Relaxed structures: amorphous SiO2/HfO2 with an oxide layer of 75% P and 25% B

Each slab has the added oxide between SiO2 below and HfO2 above. Learned potentials melted, quenched and relaxed it. DFT then relaxed only its middle, for up to 12 steps.

A slab (B2Hf24O114P6Si24), relaxed in r2SCAN:
170
Lattice="10.5 0 0 0 10.5 0 0 0 30" pbc="T T F"
O 0.493 5.216 5.157
O 2.573 7.153 5.345
O 10.473 7.84 5.6
O 10.097 2.412 5.76
Si 1.056 6.641 5.782
O 5.292 7.533 5.864
O 3.752 9.564 5.897
O 7.954 8.522 6.01
Si 0.107 3.94 6.149
O 7.368 5.939 6.224
Si 3.743 7.962 6.197
O 5.491 1.182 6.363
Si 6.806 7.455 6.48
O 10.063 10.273 6.487
O 2.925 1.389 6.636
Si 9.496 8.738 6.552
Si 4.159 0.345 6.789
O 8.011 1.134 6.897
Si 9.605 1.288 6.869
O 1.523 3.655 6.853
O 6.892 3.44 7.017
O 9.396 4.462 7.086
Si 7.82 4.749 7.25
Si 6.64 1.864 7.294
O 1.114 6.364 7.374
Si 2.595 2.684 7.526
O 3.906 3.559 7.845
O 3.295 7.754 7.761
O 6.683 7.696 8.092
O 9.544 8.254 8.113
O 5.128 5.672 8.313
O 4.412 10.347 8.325
O 10.08 1.79 8.363
Si 2.109 6.927 8.506
O 7.615 5.301 8.768
O 6.284 1.548 8.86
O 2.072 2.208 8.962
Si 4.027 4.717 8.966
Si 6.416 6.373 8.976
O 2.697 5.607 9.214
O 1.192 7.774 9.547
Si 5.307 0.466 9.564
Si 0.682 1.704 9.575
Si 10.066 8.005 9.605
O 9.344 6.724 10.302
O 1.088 0.326 10.352
O 4.411 4.262 10.467
O 6.106 6.805 10.461
O 9.666 9.307 10.462
O 6.167 9.957 10.511
O 4.435 1.38 10.609
O 0.077 2.702 10.722
O 8.106 4.525 11.338
Si 0.199 10.029 11.503
O 6.604 2.603 11.63
Si 8.949 5.97 11.661
Si 5.112 1.868 11.996
Si 4.042 4.566 12.031
Si 6.129 6.876 12.068
Si 6.41 9.773 12.16
Si 10.366 2.387 12.295
P 7.618 3.481 12.343
O 2.514 5.029 12.261
O 10.296 5.511 12.397
O 7.713 6.674 12.437
O 10.351 0.802 12.505
O 5.684 8.347 12.541
O 5.086 5.714 12.561
O 4.299 3.076 12.704
O 0.413 8.981 12.691
O 7.923 9.759 12.675
O 5.522 0.53 12.79
O 8.829 2.703 12.797
Si 1.139 4.9 13.142
O 0.828 3.277 13.203
O 6.955 4.045 13.614
Hf 9.396 9.361 14.117
O 9.305 7.463 14.407
O 1.287 5.55 14.565
O 8.875 0.898 14.899
O 7.749 5.86 15.096
P 7.22 4.427 15.204
B 9.01 6.534 15.331
O 6.289 0.965 15.363
O 7.644 9.356 15.437
P 7.65 0.342 15.724
O 8.167 3.405 15.723
O 5.828 4.466 15.774
O 1.03 1.723 16.131
O 10.325 9.486 16.093
O 2.384 3.879 16.379
O 9.746 6.174 16.358
O 3.461 1.729 16.517
Hf 1.158 5.531 16.558
Hf 9.62 2.094 16.683
O 4.123 9.352 16.656
Hf 4.948 0.559 16.848
P 2.167 2.466 16.894
O 3.388 6.342 16.883
O 1.333 7.682 16.941
O 7.968 0.797 17.145
O 10.405 3.854 17.193
P 0.386 8.87 17.363
Hf 5.205 5.52 17.492
Hf 3.253 8.059 17.817
O 1.404 9.807 18.074
O 7.047 5.335 18.2
O 1.937 2.438 18.412
O 9.881 8.378 18.399
O 9.995 1.662 18.594
O 5.119 7.407 18.58
O 5.383 0.644 18.68
O 4.436 4.269 18.653
O 1.197 5.372 18.753
B 7.987 5.399 19.184
Hf 0.058 3.544 19.27
O 8.828 4.381 19.483
O 2.318 7.49 19.597
Hf 0.958 0.643 19.855
O 8.055 6.575 19.919
P 1.698 6.17 20.004
O 2.851 0.401 20.092
Hf 6.266 7.751 20.282
O 7.817 8.998 20.414
Hf 4.677 0.676 20.532
Hf 9.47 8.083 20.46
Hf 4.504 4.368 20.627
O 2.677 5.259 20.706
O 0.641 2.405 20.829
O 0.424 6.347 20.848
O 0.261 9.581 20.887
O 5.278 2.564 20.979
O 5.625 5.928 20.991
O 5.345 9.375 20.998
O 4.234 0.753 22.679
O 9.485 0.75 22.675
O 4.235 4.257 22.681
O 9.486 4.252 22.671
O 4.234 7.753 22.682
O 9.483 7.751 22.672
O 1.514 0.75 22.879
O 6.764 0.749 22.865
O 1.516 4.249 22.875
O 6.765 4.25 22.867
O 6.761 7.748 22.873
O 1.515 7.752 22.877
Hf 0.402 2.499 23.16
Hf 5.65 2.499 23.157
Hf 0.402 6 23.157
Hf 5.647 5.997 23.164
Hf 0.401 9.499 23.16
Hf 5.649 9.5 23.159
Hf 2.989 0.75 24.267
Hf 8.235 0.748 24.257
Hf 2.987 4.249 24.268
Hf 8.238 4.247 24.256
Hf 2.987 7.75 24.269
Hf 8.238 7.746 24.258
O 4.285 2.503 24.633
O 9.533 2.502 24.631
O 4.284 6 24.643
O 9.533 5.997 24.628
O 4.286 9.502 24.637
O 9.534 9.496 24.631
O 1.842 2.5 24.692
O 7.091 2.497 24.68
O 1.841 6 24.688
O 7.092 5.995 24.686
O 1.843 9.5 24.692
O 7.093 9.501 24.681

A slab (B2Hf24O114P6Si24), relaxed in r2SCAN:
170
Lattice="10.5 0 0 0 10.5 0 0 0 30" pbc="T T F"
O 1.396 0.926 5.291
O 4.021 1.155 5.333
O 2.792 8.955 5.338
O 6.609 2.054 5.487
O 0.823 3.657 5.597
O 9.337 1.757 5.739
Si 2.76 0.124 5.752
O 4.261 6.503 5.788
O 4.731 3.863 5.862
Si 0.438 2.083 5.981
Si 5.057 2.26 6.019
O 1.676 6.366 6.186
Si 2.963 7.455 6.169
O 9.622 5.495 6.398
Si 7.914 2.068 6.492
Si 0.707 5.04 6.535
Si 5.08 5.308 6.587
O 6.716 5.609 6.599
O 8.079 3.522 7.196
Si 8.201 5.135 7.168
O 2.84 0.066 7.371
O 0.707 1.94 7.563
O 5.08 1.998 7.632
O 3.342 8.028 7.646
O 7.493 1.018 7.683
O 5.368 9.921 7.946
O 1.086 4.467 8.047
O 4.499 5.243 8.116
Si 3.788 9.513 8.139
Si 6.01 0.874 8.361
O 8.447 5.785 8.625
Si 0.792 3.009 8.766
O 9.814 2.946 9.464
Si 4.217 5.525 9.681
O 9.036 8.252 9.704
O 3.607 9.565 9.746
O 6.034 1.006 9.949
O 1.81 2.399 9.854
Si 8.863 6.639 9.942
O 4.165 7.081 10.06
O 9.062 0.359 10.235
O 2.849 4.904 10.354
O 5.46 4.854 10.46
Si 9.287 1.933 10.623
O 10.237 6.28 10.777
Si 4.031 8.461 10.86
Si 9.252 9.378 10.88
O 7.676 6.314 10.979
O 7.859 2.516 11.099
Si 6.443 1.757 11.31
Si 1.567 1.968 11.413
O 5.472 8.709 11.563
O 0.24 9.342 11.554
O 2.201 0.538 11.745
O 10.467 1.954 11.741
O 5.22 2.687 11.775
O 2.791 8.488 11.921
Si 5.339 4.279 11.97
Si 2.604 4.632 11.956
O 8.13 9.029 12.003
O 2.278 3.092 12.289
Si 1.67 9.607 12.282
Si 10.453 6.144 12.398
O 6.667 0.718 12.51
Si 7.627 5.823 12.526
O 1.388 5.466 12.573
Si 6.703 8.55 12.632
O 4.03 4.923 12.673
O 6.684 4.558 12.782
O 9.128 5.376 12.953
O 6.869 7.064 13.23
O 0.019 7.466 13.344
B 5.944 0.21 13.538
O 6.226 9.45 13.915
O 1.693 9.77 13.916
O 4.905 0.94 14.084
B 10.026 7.75 14.598
O 8.793 7.517 15.044
O 6.147 2.812 15.109
O 3.636 2.678 15.152
P 4.936 1.786 15.384
P 1.252 9.651 15.412
O 0.396 8.371 15.486
O 0.367 0.356 15.713
O 1.78 4.263 15.721
O 7.731 4.596 15.712
O 4.195 5.058 15.901
P 3.319 3.925 16.131
O 10.287 5.651 16.073
P 7.159 3.277 16.262
O 2.394 9.482 16.378
O 8.172 2.18 16.453
O 5.082 1.091 16.64
Hf 8.273 6.338 16.553
P 0.656 4.648 16.758
O 10.389 3.373 17.187
O 6.68 7.411 17.231
Hf 9.86 1.094 17.381
O 3.152 3.272 17.494
O 6.352 3.648 17.494
O 1.214 5.12 18.128
O 8.75 10.281 18.074
O 8.85 5.865 18.377
O 4.461 7.977 18.411
P 5.997 8.201 18.373
O 1.002 0.367 18.524
Hf 2.486 9.277 18.526
O 6.461 9.607 18.492
O 0.954 7.941 18.652
O 3.888 0.117 18.764
O 4.393 5.232 18.991
O 9.332 1.985 19.232
Hf 9.74 3.98 19.231
Hf 2.734 4.054 19.35
Hf 5.94 3.791 19.48
O 6.408 1.838 19.657
O 6.387 7.427 19.709
Hf 7.777 0.328 19.78
O 7.876 4.179 19.871
O 1.04 3.069 19.974
O 4.117 2.876 20.126
Hf 4.549 0.883 20.361
Hf 0.701 1.102 20.41
Hf 8.063 6.326 20.404
Hf 4.307 6.713 20.358
Hf 0.796 7.108 20.398
O 2.762 8.044 20.388
O 9.404 7.737 20.55
O 9.964 5.292 20.776
O 2.533 5.497 20.78
O 9.551 0.052 20.895
O 2.494 0.268 20.897
O 5.998 5.318 20.951
O 6.125 10.229 20.958
O 0.853 1.266 22.551
O 4.362 1.266 22.553
O 7.852 1.266 22.553
O 0.857 6.517 22.55
O 4.361 6.515 22.552
O 7.854 6.516 22.552
O 0.857 3.986 22.74
O 4.359 3.985 22.742
O 7.861 3.986 22.744
O 0.853 9.237 22.754
O 4.356 9.236 22.751
O 7.851 9.235 22.752
Hf 2.608 5.1 23.029
Hf 6.109 5.103 23.029
Hf 9.608 5.101 23.03
Hf 2.604 10.348 23.035
Hf 9.601 10.349 23.037
Hf 6.104 10.353 23.04
Hf 0.855 2.513 24.134
Hf 4.357 2.514 24.135
Hf 7.857 2.515 24.137
Hf 0.853 7.76 24.14
Hf 4.355 7.761 24.14
Hf 7.851 7.76 24.141
O 2.605 1.214 24.507
O 6.105 1.218 24.516
O 9.602 1.215 24.51
O 2.604 6.461 24.506
O 6.106 6.463 24.51
O 9.605 6.463 24.508
O 2.606 3.656 24.553
O 6.107 3.66 24.555
O 9.609 3.658 24.559
O 2.604 8.903 24.563
O 6.102 8.907 24.569
O 9.601 8.904 24.564

A slab (B2Hf24O114P6Si24), relaxed in r2SCAN:
170
Lattice="10.5 0 0 0 10.5 0 0 0 30" pbc="T T F"
O 1.267 0.123 5.292
O 0.49 7.967 5.396
O 6.557 0.323 5.486
O 2.345 2.781 5.464
O 9.202 10.196 5.533
O 3.813 0.568 5.604
O 9.549 5.747 5.784
Si 2.338 1.19 5.921
O 1.743 5.409 5.949
O 5.148 8.707 5.893
Si 0.176 9.542 5.864
O 7.135 4.186 6.11
Si 5.132 10.328 6.149
O 4.388 4.452 6.177
Si 0.481 6.482 6.182
O 7.004 6.656 6.205
Si 2.765 4.144 6.319
Si 7.849 10.387 6.417
Si 8.097 5.47 6.485
Si 6.256 7.944 6.824
Si 5.749 4.013 7
O 7.51 8.94 7.088
O 1.971 1.234 7.505
O 0.181 9.492 7.478
O 5.652 2.505 7.554
O 7.8 0.941 7.679
O 5.297 0.058 7.775
O 0.517 6.892 7.756
O 2.685 3.723 7.889
O 8.501 5.274 8.061
O 5.387 7.601 8.155
Si 6.307 1.23 8.326
O 5.978 4.854 8.391
Si 0.326 8.301 8.546
Si 2.272 2.344 8.634
Si 7.311 5.23 9.252
O 1.79 8.491 9.314
Si 5.214 7.107 9.642
O 3.385 1.598 9.658
O 9.676 8.176 9.663
O 1.206 2.766 9.756
O 9.441 3.595 9.751
O 6.427 1.496 9.872
O 4.163 5.896 9.912
O 1.55 5.197 9.989
O 6.757 6.623 9.976
O 4.461 8.408 10.325
Si 0.254 4.234 10.433
O 7.291 4.283 10.621
Si 2.824 8.527 10.572
Si 2.826 5.703 10.805
O 9.816 5.77 10.989
Si 3.257 0.95 11.14
Si 9.647 7.33 11.054
O 2.583 9.982 11.255
Si 6.25 1.065 11.385
O 2.564 7.176 11.474
O 7.157 10.268 11.633
O 4.75 0.745 11.763
O 8.218 7.755 11.8
O 3.173 4.566 11.953
O 0.626 3.806 12.054
Si 7.22 3.821 12.092
O 0.182 8.077 12.11
O 2.542 1.924 12.224
O 6.784 2.293 12.294
Si 2.121 3.447 12.468
Si 7.932 9.164 12.462
O 8.7 3.878 12.98
O 6.281 4.722 13.127
B 10.36 8.818 13.147
O 9.302 9.726 13.139
O 6.878 8.813 13.751
O 2.181 3.595 14.144
P 9.012 3.709 14.443
O 0.415 8.625 14.359
O 9.354 2.174 14.746
Si 6.532 5.072 14.659
O 7.329 6.537 14.685
P 7.085 8.022 15.012
O 10.097 4.558 15.054
O 7.69 3.991 15.222
O 1.209 1.723 15.547
P 2.439 2.867 15.494
O 3.713 2.214 15.751
O 5.433 5.123 15.803
O 5.752 8.09 15.78
O 8.225 8.543 15.828
P 10.238 1.708 16.008
Hf 10.272 8.645 16.189
O 9.87 0.315 16.415
O 1.939 3.879 16.569
O 1.821 8.26 16.595
B 4.833 8.406 16.729
O 10 6.704 16.863
Hf 0.274 4.887 17.021
O 9.905 2.753 17.092
O 4.055 7.232 17.107
O 4.638 9.533 17.349
P 2.539 7.452 17.617
Hf 5.594 5.523 17.753
O 1.974 6.098 17.941
O 7.279 6.279 17.857
O 9.954 8.823 18.216
O 6.517 3.627 18.376
O 4.131 4.008 18.607
O 9.563 4.787 18.653
O 2.433 1.025 18.811
O 5.117 1.517 18.778
Hf 8.995 6.962 18.84
O 7.774 1.15 18.876
O 2.713 8.344 18.894
P 5.24 3.012 19.033
Hf 8.731 2.964 19.129
Hf 3.859 10.249 19.073
O 7.689 8.574 19.169
Hf 9.153 10.203 19.405
O 10.215 1.745 19.636
O 5.158 6.328 19.727
O 0.023 7.045 20.113
O 5.449 9.879 20.324
Hf 1.48 1.278 20.499
Hf 6.413 7.835 20.517
Hf 6.588 1.094 20.589
O 5.314 3.116 20.563
Hf 3.659 4.832 20.6
Hf 1.417 8.2 20.612
O 0.292 9.94 20.551
O 7.961 2.809 20.904
O 7.893 6.64 20.855
O 2.78 10.057 20.935
O 2.604 3.045 20.96
O 2.738 6.521 21.024
O 7.984 10.214 21.064
O 1.427 1.261 22.644
O 6.674 1.267 22.649
O 1.419 4.765 22.648
O 6.671 4.761 22.634
O 1.421 8.255 22.649
O 6.674 8.256 22.642
O 3.951 1.259 22.843
O 9.2 1.263 22.837
O 3.945 4.761 22.836
O 9.198 4.763 22.846
O 3.948 8.259 22.837
O 9.199 8.264 22.85
Hf 2.835 3.01 23.127
Hf 8.084 3.014 23.128
Hf 2.83 6.51 23.131
Hf 8.086 6.512 23.128
Hf 2.836 10.009 23.128
Hf 8.087 10.013 23.133
Hf 0.171 1.263 24.226
Hf 5.42 1.26 24.232
Hf 0.169 4.762 24.235
Hf 5.421 4.76 24.219
Hf 0.172 8.262 24.236
Hf 5.42 8.258 24.225
O 1.464 3.014 24.599
O 6.714 3.017 24.6
O 1.463 6.513 24.609
O 6.713 6.507 24.595
O 1.464 10.012 24.599
O 6.713 10.01 24.6
O 4.273 3.012 24.653
O 9.522 3.011 24.656
O 4.273 6.51 24.652
O 9.521 6.513 24.661
O 4.273 10.008 24.656
O 9.524 10.019 24.661

A slab (B2Hf24O114P6Si24), relaxed in r2SCAN:
170
Lattice="10.5 0 0 0 10.5 0 0 0 30" pbc="T T F"
O 7.506 3.908 5.1
O 5.923 6.235 5.29
O 10.264 2.8 5.378
Si 8.931 3.667 5.886
O 4.933 3.802 5.933
Si 6.281 4.722 5.861
O 3.517 6.931 5.919
O 5.306 8.948 5.932
O 1.143 0.468 6.008
O 2.437 2.69 6.014
O 4.754 1.205 6.226
O 9.44 5.187 6.196
Si 5.055 7.336 6.156
Si 0.943 2.064 6.293
O 1.452 8.335 6.414
Si 3.985 2.627 6.563
O 1.377 5.684 6.739
Si 2.263 7.018 6.922
Si 4.836 10.209 6.89
Si 1.723 9.815 6.993
O 8.547 2.899 7.269
O 3.308 9.922 7.318
O 6.855 5.044 7.351
Si 10.419 5.594 7.418
O 5.298 7.05 7.743
O 0.447 2.175 7.863
O 3.798 2.827 8.167
O 10.167 6.987 8.194
O 5.816 10.239 8.196
Si 6.586 6.3 8.335
Si 9.658 3 8.448
O 7.691 7.498 8.4
O 1.031 9.946 8.414
O 2.628 7.058 8.503
O 10.247 4.505 8.6
Si 9.064 7.504 9.264
Si 5.822 0.208 9.736
Si 3.937 2.497 9.754
O 6.441 5.602 9.766
O 9.623 8.898 9.822
O 5.388 1.775 9.895
O 9.063 2.595 9.891
Si 0.648 9.434 9.888
Si 2.688 7.133 10.082
O 2.799 1.448 10.236
O 7.227 0.017 10.538
O 1.696 8.341 10.476
O 4.766 9.775 10.527
O 8.783 6.558 10.552
O 4.234 7.248 10.568
O 3.79 3.754 10.773
O 2.147 5.779 10.78
O 0.719 0.122 10.972
Si 7.436 5.797 11.033
Si 8.738 3.038 11.434
Si 2.084 0.78 11.532
O 7.834 4.358 11.575
Si 3.041 4.832 11.746
Si 4.938 6.979 12.019
Si 7.266 0.44 12.125
O 6.537 6.677 12.051
Si 4.576 9.82 12.145
O 7.891 1.913 12.2
O 10.123 3.304 12.198
O 3.063 10.293 12.356
O 4.156 5.677 12.579
O 5.724 0.346 12.68
O 1.678 1.81 12.66
O 4.757 8.364 12.837
O 2.027 4.297 12.878
Si 0.936 3.149 13.075
O 8.159 10.008 13.086
O 9.804 5.162 14.229
O 9.167 7.584 14.509
O 0.701 2.833 14.678
Hf 8.573 9.397 14.867
O 0.074 10.053 15.099
P 9.621 6.262 15.179
O 8.876 2.782 15.47
O 6.799 8.797 15.659
P 10.365 2.808 15.937
O 6.64 1.766 15.959
O 6.796 4.295 16.014
O 0.285 6.586 16.128
P 7.476 2.891 16.349
B 7.135 5.606 16.272
O 8.448 5.975 16.252
O 6.149 6.546 16.527
P 10.486 10.392 16.593
O 0.227 1.496 16.718
O 0.191 3.895 16.895
P 6.379 8.077 16.94
O 8.985 10.166 16.861
O 2.839 5.454 17.02
O 0.96 9.754 17.527
O 5.114 8.664 17.551
O 8.046 3.023 17.755
Hf 0.814 5.634 17.826
O 7.525 8.122 17.95
O 4.474 3.939 18.335
P 3.587 5.232 18.324
O 0.565 7.277 18.905
O 4.327 6.36 18.97
O 9.874 5.03 19.224
O 6.903 5.479 19.153
O 2.866 0.093 19.323
O 6.449 0.11 19.299
O 2.346 5.019 19.294
B 4.834 3.278 19.521
Hf 8.136 4.035 19.532
Hf 4.632 9.45 19.451
Hf 7.955 9.165 19.65
O 9.837 10.015 19.642
Hf 1.284 9.089 19.657
O 6.134 3.007 19.832
O 3.162 8.235 20.115
O 3.897 2.788 20.346
O 6.014 8.277 20.344
O 0.953 2.228 20.484
O 8.383 2.305 20.651
O 8.423 7.564 20.691
Hf 6.471 6.393 20.816
Hf 2.683 1.338 20.889
Hf 6.508 1.27 20.923
Hf 2.818 6.375 20.918
Hf 10.098 6.385 20.858
Hf 9.96 1.081 20.954
O 1.031 7.746 21.233
O 4.694 0.176 21.283
O 8.166 5.095 21.384
O 4.655 5.514 21.41
O 1.206 10.361 21.414
O 8.013 10.405 21.412
O 1.183 5.211 21.465
O 2.907 1.137 23.046
O 6.407 1.141 23.046
O 9.908 1.136 23.047
O 2.906 6.384 23.03
O 6.403 6.388 23.029
O 9.909 6.385 23.033
O 2.907 3.855 23.23
O 6.408 3.859 23.233
O 9.911 3.855 23.228
O 2.906 9.11 23.237
O 6.408 9.113 23.24
O 9.906 9.109 23.237
Hf 1.159 4.971 23.512
Hf 4.657 4.971 23.511
Hf 8.16 4.971 23.509
Hf 1.157 10.223 23.529
Hf 4.657 10.223 23.528
Hf 8.158 10.225 23.53
Hf 2.907 2.386 24.628
Hf 6.409 2.389 24.628
Hf 9.909 2.389 24.627
Hf 2.906 7.63 24.619
Hf 6.406 7.631 24.619
Hf 9.906 7.633 24.62
O 1.16 1.09 25.004
O 4.658 1.089 25.003
O 8.158 1.091 25.005
O 1.157 3.533 25.046
O 4.656 3.532 25.044
O 8.161 3.534 25.043
O 1.16 6.335 24.988
O 4.655 6.334 24.987
O 8.155 6.336 24.983
O 1.155 8.777 25.05
O 4.655 8.775 25.048
O 8.157 8.777 25.052

A slab (B2Hf24O114P6Si24), relaxed in r2SCAN:
170
Lattice="10.5 0 0 0 10.5 0 0 0 30" pbc="T T F"
O 0.204 5.249 5.286
O 2.096 7.242 5.42
O 9.776 2.42 5.541
O 10 7.893 5.642
O 7.37 8.236 5.625
O 7.091 1.838 5.687
O 4.869 7.239 5.755
O 8.949 10.359 5.75
Si 0.604 6.722 5.907
Si 10.411 3.842 6.123
Si 8.625 1.405 6.173
Si 8.78 8.806 6.223
O 4.255 3.054 6.291
Si 3.409 7.758 6.264
O 3.461 9.398 6.289
Si 6.324 7.329 6.477
Si 5.748 2.313 6.574
O 1.421 3.504 6.706
O 7.015 5.874 6.666
O 9.135 4.276 7.036
O 5.224 0.851 7.095
Si 2.862 2.906 7.213
Si 3.783 0.12 7.32
O 2.651 1.291 7.282
O 6.499 3.457 7.446
Si 7.624 4.631 7.49
O 0.657 6.54 7.524
O 3.221 7.095 7.742
O 8.755 1.414 7.816
O 6.136 8.044 7.941
O 8.639 8.682 7.872
Si 1.826 6.92 8.566
O 3.176 3.6 8.671
Si 7.291 8.768 8.831
O 3.758 9.966 8.781
O 7.843 4.937 9.054
O 7.026 10.352 9.079
O 1.56 8.374 9.216
Si 8.108 1.139 9.27
O 1.823 5.661 9.604
Si 2.493 9.599 9.759
O 1.553 0.405 9.893
O 7.259 2.402 9.854
Si 2.244 4.113 9.897
O 1.01 3.037 10.047
O 9.49 1.089 10.165
Si 7.303 3.985 10.271
O 7.434 8.017 10.256
Si 0.538 1.509 10.492
O 5.822 4.496 10.704
O 3.099 9.077 11.143
O 3.23 4.167 11.197
O 4.227 6.609 11.331
O 8.335 4.117 11.527
Si 4.553 5.043 11.544
Si 7.056 8.294 11.815
O 5.529 8.797 11.916
Si 4.065 8.103 11.988
O 0.726 1.468 12.082
O 8.101 9.387 12.418
O 7.166 6.962 12.779
Si 8.412 3.873 13.118
O 4.943 4.876 13.133
O 3.391 7.996 13.442
Si 0.377 1.922 13.57
O 9.521 2.806 13.553
O 6.909 3.348 13.568
B 8.514 9.07 13.705
O 8.709 5.222 13.945
O 9.279 7.9 13.869
Si 8.166 6.735 14.075
P 5.6 3.94 14.181
O 10.491 0.492 14.347
O 1.653 2.547 14.303
O 4.656 2.797 14.412
O 3.659 0.042 14.684
Si 3.544 8.904 14.797
O 1.632 9.116 14.797
O 7.955 9.627 14.782
O 5.186 8.62 14.991
Hf 3.179 1.769 15.36
O 5.914 4.769 15.403
P 0.839 10.226 15.408
O 7.472 6.923 15.563
Hf 6.674 8.881 16.105
O 6.312 0.449 16.288
O 1.573 0.725 16.271
O 10.229 9.553 16.325
O 3.255 8.203 16.359
O 9.38 5.388 16.633
O 7.006 2.829 16.721
O 8.693 1.019 16.996
Hf 7.269 5.141 16.967
P 7.075 1.403 17.166
O 3.899 2.281 17.154
O 1.249 6.316 17.342
P 9.303 10.141 17.445
O 3.571 4.604 17.541
P 10.398 5.707 17.698
P 3.74 8.606 17.747
O 8.215 9.149 17.697
B 4.224 3.421 17.788
O 5.228 8.98 17.839
O 2.833 9.763 18.21
O 6.373 6.387 18.279
O 8.008 4.213 18.526
O 0.377 4.415 18.487
O 6.784 1.043 18.648
O 10.238 10.454 18.61
O 9.763 6.713 18.698
O 3.598 7.378 18.703
O 5.176 3.454 18.829
Hf 2.519 5.534 18.882
O 2.481 3.652 19.87
Hf 5.554 6.95 20.005
Hf 2.644 0.032 20.058
Hf 5.74 0.132 20.302
Hf 7.769 3.609 20.267
O 4.065 5.579 20.336
O 4.073 1.454 20.403
O 9.333 2.201 20.355
Hf 0.436 3.548 20.367
O 4.138 9.403 20.462
Hf 9.99 0.028 20.614
Hf 4.362 3.5 20.588
O 1.165 5.68 20.75
Hf 9.827 6.832 20.664
O 9.248 4.919 20.81
O 6.53 8.796 20.797
O 9.196 8.774 20.758
O 1.264 9.294 20.838
O 1.271 1.599 20.852
O 6.614 5.329 20.882
O 6.572 2.012 20.988
O 0.14 0.139 22.532
O 5.388 0.138 22.533
O 0.139 3.637 22.529
O 5.388 3.638 22.534
O 0.138 7.144 22.531
O 5.389 7.137 22.531
O 2.668 0.142 22.726
O 7.918 0.136 22.731
O 2.667 3.641 22.728
O 7.915 3.635 22.728
O 2.666 7.143 22.723
O 7.917 7.139 22.729
Hf 1.553 1.891 23.014
Hf 6.802 1.885 23.018
Hf 1.553 5.393 23.011
Hf 6.803 5.387 23.016
Hf 1.55 8.892 23.012
Hf 6.802 8.888 23.017
Hf 4.136 0.139 24.118
Hf 9.39 0.137 24.119
Hf 4.139 3.64 24.119
Hf 9.39 3.636 24.115
Hf 4.136 7.141 24.114
Hf 9.389 7.14 24.117
O 0.184 1.891 24.488
O 2.991 1.892 24.543
O 5.433 1.888 24.491
O 8.243 1.888 24.545
O 0.185 5.392 24.485
O 2.993 5.393 24.538
O 5.435 5.392 24.491
O 8.245 5.387 24.54
O 0.18 8.892 24.487
O 2.986 8.892 24.542
O 5.427 8.888 24.485
O 8.238 8.888 24.55
